Relaxed structures from a DFT study of the reaction O-MoO2Cl* + H2O → O-MoO2(OH)* + HCl (co-reactant's ligand exchange; following O-H* + MoO2Cl2 → O-MoO2Cl* + HCl; the grafted Mo is bonded to two O of the surface) on hydroxylated monoclinic HfO2(-111), with 2.3 terminal OH and 2.3 bridging OH per nm²

They can include metastable forms and reference structures, such as a clean host or a free molecule. Learned potentials proposed many of the starting structures, and made any amorphous part.

A slab (H12Hf36MoO81), relaxed in r2SCAN+rVV10 with the first 45 atoms held:
130
Lattice="11.8704 0 0 -4.9449 11.0328 0 0 0 27.5" pbc="T T F"
H 5.751 0.775 6.004
H 0.148 4.439 6
H 6.411 8.122 6.001
O 6.536 0.742 6.556
O 0.933 4.409 6.553
O 7.196 8.091 6.554
H 7.313 2.317 6.789
H 1.708 5.995 6.787
H -3.897 9.674 6.787
O 7.827 3.063 7.194
O 2.221 6.74 7.193
O -3.384 10.418 7.194
O 10.59 0.437 7.717
O 4.985 4.115 7.717
O -0.62 7.793 7.717
O 4.18 0.523 7.891
O -1.425 4.201 7.891
O 4.84 7.878 7.891
O 1.743 1.992 8.309
Hf 9.5 2.307 8.263
O 8.008 5.67 8.308
Hf 3.895 5.984 8.263
O 2.403 9.348 8.307
Hf -1.71 9.662 8.263
Hf 6.26 0.164 8.485
O 8.253 0.694 8.528
Hf 3.756 2.563 8.468
Hf 0.655 3.841 8.484
O 2.648 4.372 8.528
Hf -1.849 6.241 8.467
Hf 6.92 7.519 8.484
O -2.957 8.05 8.527
Hf 4.416 9.918 8.467
Hf 0.508 0.409 8.787
Hf 6.774 4.087 8.787
Hf 1.168 7.764 8.787
O 5.817 2.115 9.188
O 0.213 5.793 9.187
O 6.478 9.47 9.187
O -0.555 2.245 9.378
O 5.71 5.923 9.378
O 0.105 9.6 9.378
O 8.502 3.201 9.728
O 2.897 6.879 9.728
O -2.708 10.556 9.728
O 3.699 2.767 10.429
O -1.908 6.447 10.439
O 4.365 10.121 10.435
O 6.61 0.144 10.791
O 1.005 3.829 10.783
O 7.286 7.515 10.807
O 0.21 0.291 10.945
O 6.47 3.979 10.935
O 0.859 7.66 10.947
Hf 5.495 1.98 11.291
Hf -0.12 5.66 11.31
Hf 6.148 9.331 11.289
Hf -0.267 2.278 11.541
Hf 6 5.96 11.543
O 4.221 0.417 11.602
O -1.383 4.082 11.609
O 4.885 7.771 11.602
Hf 0.385 9.636 11.591
O 9.629 1.668 11.673
Hf 8.513 3.481 11.749
O 4.025 5.366 11.674
Hf 2.901 7.177 11.749
O -1.597 9.037 11.706
Hf -2.681 10.868 11.746
Hf 8.356 0.115 11.984
Hf 2.755 3.807 11.969
Hf -2.819 7.44 12.014
O 1.772 1.807 12.34
O 2.431 9.155 12.349
O 8.034 5.457 12.356
O 7.229 1.944 12.496
O 1.631 5.635 12.495
O -3.972 9.311 12.547
O 4.551 3.011 12.835
O -1.072 6.64 12.875
O 5.216 10.333 12.859
O -0.28 2.53 13.572
O 5.994 6.243 13.574
O 0.369 9.912 13.615
O 8.803 3.483 13.903
O 3.211 7.197 13.907
O -2.389 10.934 13.932
O 2.424 3.686 14.055
O -3.195 7.306 14.129
O 3.099 11.029 14.077
Hf 1.479 1.711 14.499
Hf 7.743 5.334 14.493
Hf 2.106 9.039 14.493
Hf -3.642 9.325 14.661
O 5.597 1.425 14.773
Hf 7.591 1.923 14.813
Hf 4.496 3.253 14.793
O -0.004 5.039 14.764
Hf 1.985 5.61 14.801
O 6.282 8.757 14.843
Hf 5.141 10.569 14.818
Hf -1.104 6.805 14.915
O 0.248 0.099 14.987
Hf -1.266 3.432 15.049
O 6.51 3.78 14.987
Hf 4.993 7.147 15.032
O 0.905 7.435 14.968
Hf -0.599 10.922 15.168
O -1.594 8.927 15.269
O 9.673 1.551 15.427
O 4.065 5.268 15.41
O 3.26 1.76 15.548
O 9.502 5.236 15.565
O 3.926 9.013 15.552
O 0.425 2.7 16.102
O 6.668 6.343 16.113
O 1.177 10.067 16.061
H 0.94 3.455 16.499
H 1.666 10.778 16.54
H 7.196 7.012 16.574
O 1.722 4.981 16.716
O 7.33 1.384 16.753
O -3.641 8.807 16.795
O -1.138 7.326 17.119
O -1.252 10.491 17.178
H 8.123 1.373 17.295
H 2.508 4.944 17.268
Mo -1.954 8.858 17.383
O -2.116 8.885 19.249
H -2.119 9.684 19.785
